Relaxed structures: amorphous Hf54Al30Si16 oxide

A learned potential made each cell by melting and quenching, and DFT then relaxed it at 0 K.

A cell of the glass, with its volume free (Al10Hf19O65Si6), relaxed in r2SCAN+rVV10:
100
Lattice="10.741 0 0 0 10.741 0 0 0 10.741" pbc="T T T"
O 1.259 7.399 0.017
O 4.25 4.37 0.246
Al 9.532 0.07 0.49
Hf 6.006 1.186 0.523
O 8.144 8.204 0.601
Al 2.85 3.321 0.676
O 6.597 5.317 0.714
O 7.964 0.133 1.15
O 1.532 2.071 1.165
Si 1.68 0.419 1.313
O 3.215 8.245 1.289
O 5.886 7.997 1.363
O 1.764 4.558 1.532
O 10.402 6.222 1.532
Hf 2.008 6.519 1.706
Al 7.163 9.326 1.693
O 0.093 0.085 1.832
O 6.236 2.701 1.806
O 8.637 4.156 1.802
Al 5.23 4.468 1.777
O 5.671 10.519 1.942
Hf 10.636 3.743 1.973
O 4.12 6.107 2.228
Si 4.499 7.708 2.164
O 3.799 3.142 2.292
O 2.659 0.192 2.547
O 9.519 2.131 2.833
Hf 7.648 2.93 3.197
Si 10.439 6.395 3.221
O 6.24 4.62 3.293
O 1.184 7.066 3.368
Al 10.471 0.839 3.492
O 7.335 9.235 3.487
Hf 3.027 1.9 3.563
O 9.267 7.346 3.611
O 4.498 8.423 3.594
O 10.555 4.836 3.677
Hf 5.491 10.032 4.05
O 1.04 1.92 4.184
Al 7.997 7.985 4.526
O 4.36 0.867 4.58
O 6.782 1.704 4.582
Si 6.749 5.152 4.73
O 9.856 0.015 4.828
O 8.139 4.213 4.832
O 6.894 6.712 4.944
O 3.642 3.155 5.158
O 5.744 4.437 5.787
Hf 5.379 2.182 5.903
O 5.794 9.585 5.949
Al 0.865 1.727 6.001
O 1.795 0.234 6.134
O 2.336 5.396 6.062
O 1.228 8.272 6.141
O 8.529 8.582 6.116
O 9.885 6.196 6.226
Al 9.101 10.248 6.274
Si 2.942 3.964 6.399
Hf 9.359 4.25 6.625
O 10.067 2.287 6.675
O 1.841 2.894 6.893
Si 1.22 9.674 6.852
Hf 1.034 6.515 7.101
O 7.807 0.192 7.23
O 7.742 5.325 7.245
O 4.669 0.963 7.432
O 6.698 2.772 7.438
Al 6.175 4.487 7.511
O 10.455 10.154 7.458
O 4.118 4.029 7.577
Hf 8.555 7.134 7.581
O 0.285 4.72 7.821
Hf 6.049 9.878 7.876
O 1.865 9.565 8.392
O 10.303 7.433 8.528
O 6.935 8.134 8.52
Hf 8.011 1.694 8.604
O 8.988 3.516 8.616
O 2.494 6.729 8.563
O 1.388 1.287 8.808
Hf 3.345 0.694 8.918
O 5.823 5.391 8.934
Hf 0.444 3.117 8.987
O 4.335 9.653 9.108
Al 0.383 10.564 9.158
Hf 3.802 5.23 9.264
O 6.645 0.347 9.465
O 2.215 3.799 9.708
O 8.453 6.203 9.735
O 9.791 1.095 9.753
Hf 2.894 8.332 9.906
O 4.441 7.053 10.102
O 7.259 2.605 10.267
O 10.241 9.48 10.309
Hf 6.52 6.982 10.368
O 4.118 1.608 10.499
Hf 8.238 4.304 10.591
Hf 9.932 7.478 10.583
O 10.303 3.814 10.706
O 2.006 10.387 10.669
